Relaxed structures: R-3m AgScO2(01-12) on Pnma BaCl2(100)

4 cells of AgScO2(01-12) on 2 of BaCl2(100), with [4-3-11] along [010]; the film is strained by +4.1% and +3.1% in the plane and −2.7% along its normal. The learned potential PET-MAD placed the film on the substrate, for up to three pairs of terminations. DFT then relaxed up to 6 Å on each side of the interface, with the rest of the substrate held and the rest of the film rigid, and the same atoms of each slab alone.

The interface (28 Ag, 20 Ba, 40 Cl, 56 O and 28 Sc atoms), relaxed in r2SCAN+rVV10:
172
Lattice="9.4152 0 0 0 9.4223 0 0 0 50.4" pbc="T T F"
Cl 1.181 3.008 6.941
Cl 5.889 3.008 6.941
Cl 1.178 8.67 7.192
Cl 5.886 8.67 7.192
Ba 3.529 1.213 8.165
Ba 8.236 1.213 8.165
Ba 1.175 5.857 8.439
Ba 5.883 5.857 8.439
Cl 3.528 4.163 9.237
Cl 8.236 4.163 9.237
Cl 3.533 7.834 9.973
Cl 8.241 7.834 9.973
Cl 1.178 1.58 10.525
Cl 5.885 1.58 10.525
Cl 1.177 5.383 11.477
Cl 5.884 5.383 11.477
Ba 3.531 3.592 12.286
Ba 8.238 3.592 12.286
Ba 1.177 8.303 12.27
Ba 5.885 8.303 12.27
Cl 3.531 0.652 13.109
Cl 8.238 0.652 13.109
Cl 3.531 6.326 14.002
Cl 8.238 6.326 14.002
Cl 1.177 3.096 14.465
Cl 5.885 3.096 14.465
Cl 1.177 8.771 15.358
Cl 5.885 8.771 15.358
Ba 3.531 1.12 16.198
Ba 8.238 1.12 16.198
Ba 1.177 5.831 16.181
Ba 5.885 5.831 16.181
Cl 3.531 4.059 17.021
Cl 8.238 4.059 17.021
Cl 3.531 7.808 17.914
Cl 8.238 7.808 17.914
Cl 1.177 1.615 18.377
Cl 5.885 1.615 18.377
Cl 1.177 5.363 19.27
Cl 5.885 5.363 19.27
Ba 3.531 3.592 20.109
Ba 8.238 3.592 20.109
Ba 1.177 8.303 20.093
Ba 5.885 8.303 20.093
Cl 8.263 0.657 20.864
Cl 3.514 0.665 20.987
Cl 3.495 6.28 21.847
Cl 8.289 6.367 21.806
Cl 5.915 3.07 22.332
Cl 1.11 3.187 22.37
Cl 5.914 8.875 23.086
Cl 1.23 8.901 23.287
Ba 8.252 1.243 23.839
Ba 5.923 5.816 23.867
Ba 1.164 5.968 24.304
Ba 3.648 0.934 24.381
Cl 8.233 4.031 24.968
Cl 3.452 3.911 25.179
Cl 8.067 7.828 25.267
Cl 3.814 7.391 25.368
O 3.521 1.055 27.047
O 5.928 3.363 27.43
O 1.209 8.077 27.401
O 8.321 5.71 27.635
Sc 3.932 3.071 27.748
Sc 8.642 7.703 27.81
Ag 4.953 9.005 27.763
Sc 1.611 0.598 27.877
Ag 7.388 1.96 27.854
Ag 0.317 4.243 27.937
Sc 6.352 5.317 27.95
Ag 2.658 6.65 27.927
O 8.877 0.511 28.159
O 1.775 2.763 28.178
O 4.156 5.169 28.219
O 6.435 7.509 28.209
O 4.02 2.894 29.797
O 1.71 0.54 29.864
O 6.389 5.255 29.933
O 8.734 7.666 29.866
Sc 8.975 0.312 30.27
Ag 5.467 1.464 30.302
Sc 1.939 2.67 30.265
Sc 4.265 5.01 30.279
Ag 0.768 6.195 30.332
Sc 6.631 7.402 30.272
Ag 3.14 8.516 30.347
Ag 7.848 3.815 30.387
O 6.92 0.037 30.778
O 9.295 2.363 30.78
O 2.214 4.721 30.78
O 4.571 7.077 30.786
O 9.25 0.06 32.329
O 2.189 2.416 32.329
O 4.542 4.771 32.329
O 6.896 7.127 32.329
Ag 3.644 0.939 32.856
Sc 0.114 2.114 32.856
Ag 5.998 3.294 32.856
Sc 2.468 4.47 32.856
Ag 8.352 5.65 32.856
Sc 4.822 6.825 32.856
Ag 1.29 8.005 32.856
Sc 7.176 9.181 32.856
O 7.45 1.816 33.381
O 0.389 4.171 33.381
O 2.743 6.527 33.381
O 5.096 8.883 33.381
O 0.434 1.815 34.913
O 2.788 4.171 34.913
O 5.142 6.527 34.913
O 7.496 8.882 34.913
Ag 1.89 0.339 35.44
Sc 7.775 1.514 35.44
Ag 4.244 2.694 35.44
Sc 0.714 3.87 35.44
Ag 6.598 5.05 35.44
Sc 3.068 6.225 35.44
Ag 8.951 7.405 35.44
Sc 5.421 8.581 35.44
O 5.696 1.216 35.966
O 8.05 3.571 35.966
O 0.988 5.927 35.966
O 3.342 8.282 35.966
O 8.095 1.215 37.497
O 1.034 3.571 37.497
O 3.388 5.927 37.497
O 5.742 8.282 37.497
Sc 6.021 0.914 38.025
Ag 2.49 2.094 38.024
Sc 8.375 3.27 38.025
Ag 4.843 4.45 38.024
Sc 1.313 5.625 38.025
Ag 7.197 6.805 38.024
Sc 3.667 7.981 38.025
Ag 0.136 9.161 38.024
O 3.942 0.616 38.55
O 6.296 2.971 38.55
O 8.649 5.327 38.55
O 1.588 7.682 38.55
O 6.252 0.671 40.1
O 8.606 3.027 40.1
O 1.544 5.382 40.1
O 3.898 7.738 40.1
Ag 0.636 1.575 40.531
Ag 2.99 3.931 40.531
Ag 5.344 6.286 40.531
Ag 7.697 8.642 40.531
Sc 4.205 0.364 40.611
Sc 6.559 2.72 40.611
Sc 8.913 5.075 40.611
Sc 1.852 7.431 40.611
O 2.085 0.127 41.006
O 4.439 2.482 41.006
O 6.793 4.838 41.006
O 9.147 7.194 41.006
O 4.328 0.234 42.701
O 6.682 2.59 42.701
O 9.036 4.946 42.701
O 1.974 7.301 42.701
Sc 2.142 0.081 43.009
Ag 8.16 1.116 43.023
Sc 4.495 2.437 43.009
Ag 1.098 3.472 43.023
Sc 6.849 4.792 43.009
Ag 3.452 5.827 43.023
Sc 9.203 7.148 43.009
Ag 5.806 8.183 43.023
O 2.538 2.033 43.444
O 4.892 4.389 43.444
O 7.246 6.745 43.444
O 0.185 9.1 43.444

The strained slab of R-3m AgScO2(01-12) alone (28 Ag, 56 O and 28 Sc atoms), relaxed in r2SCAN+rVV10:
112
Lattice="9.4152 0 0 0 9.4223 0 0 0 30.24" pbc="T T F"
O 3.592 1.016 7.124
O 5.946 3.371 7.124
O 8.3 5.727 7.124
O 1.238 8.082 7.124
Sc 1.639 0.615 7.555
Ag 7.379 1.936 7.567
Sc 3.993 2.97 7.555
Ag 0.317 4.29 7.567
Sc 6.346 5.326 7.555
Ag 2.672 6.647 7.567
Sc 8.701 7.681 7.555
Ag 5.025 9.002 7.567
O 8.854 0.458 7.858
O 1.791 2.813 7.858
O 4.146 5.169 7.858
O 6.499 7.524 7.858
O 1.686 0.566 9.559
O 4.04 2.922 9.559
O 6.394 5.277 9.559
O 8.748 7.633 9.559
Sc 8.98 0.331 9.948
Sc 1.919 2.687 9.948
Sc 4.273 5.042 9.947
Sc 6.626 7.398 9.948
Ag 5.484 1.474 10.037
Ag 7.838 3.829 10.037
Ag 0.776 6.185 10.037
Ag 3.13 8.541 10.037
O 6.93 0.026 10.46
O 9.284 2.381 10.46
O 2.222 4.737 10.46
O 4.576 7.093 10.46
O 9.249 0.074 12.008
O 2.187 2.429 12.008
O 4.541 4.785 12.008
O 6.895 7.14 12.008
Ag 3.643 0.952 12.535
Sc 0.113 2.128 12.536
Ag 5.997 3.308 12.535
Sc 2.467 4.484 12.536
Ag 8.351 5.663 12.535
Sc 4.82 6.839 12.536
Ag 1.289 8.019 12.535
Sc 7.174 9.195 12.536
O 7.449 1.829 13.061
O 0.387 4.185 13.061
O 2.741 6.54 13.061
O 5.095 8.896 13.061
O 0.433 1.829 14.593
O 2.787 4.185 14.593
O 5.141 6.54 14.593
O 7.495 8.896 14.593
Ag 1.889 0.352 15.12
Sc 7.774 1.528 15.12
Ag 4.243 2.708 15.12
Sc 0.713 3.883 15.12
Ag 6.596 5.063 15.12
Sc 3.066 6.239 15.12
Ag 8.95 7.419 15.12
Sc 5.42 8.595 15.12
O 5.695 1.229 15.645
O 8.049 3.585 15.645
O 0.987 5.94 15.645
O 3.341 8.296 15.645
O 8.094 1.229 17.177
O 1.033 3.585 17.177
O 3.386 5.94 17.177
O 5.74 8.296 17.177
Sc 6.02 0.928 17.704
Ag 2.488 2.108 17.704
Sc 8.374 3.283 17.704
Ag 4.842 4.463 17.704
Sc 1.312 5.639 17.704
Ag 7.196 6.819 17.704
Sc 3.666 7.995 17.704
Ag 0.135 9.174 17.704
O 3.94 0.629 18.23
O 6.294 2.985 18.23
O 8.648 5.34 18.23
O 1.587 7.696 18.23
O 6.251 0.685 19.779
O 8.604 3.041 19.779
O 1.543 5.396 19.779
O 3.897 7.752 19.779
Ag 0.635 1.589 20.21
Ag 2.989 3.944 20.21
Ag 5.342 6.3 20.21
Ag 7.696 8.656 20.21
Sc 4.204 0.378 20.291
Sc 6.558 2.733 20.291
Sc 8.912 5.089 20.291
Sc 1.85 7.445 20.291
O 2.084 0.14 20.685
O 4.438 2.496 20.685
O 6.792 4.851 20.685
O 9.146 7.207 20.685
O 4.327 0.248 22.381
O 6.681 2.604 22.381
O 9.034 4.959 22.381
O 1.973 7.315 22.381
Sc 2.14 0.095 22.689
Ag 8.158 1.13 22.702
Sc 4.494 2.45 22.689
Ag 1.097 3.485 22.702
Sc 6.848 4.806 22.689
Ag 3.451 5.841 22.702
Sc 9.202 7.162 22.689
Ag 5.804 8.196 22.702
O 2.537 2.047 23.124
O 4.891 4.402 23.124
O 7.245 6.758 23.124
O 0.183 9.114 23.124
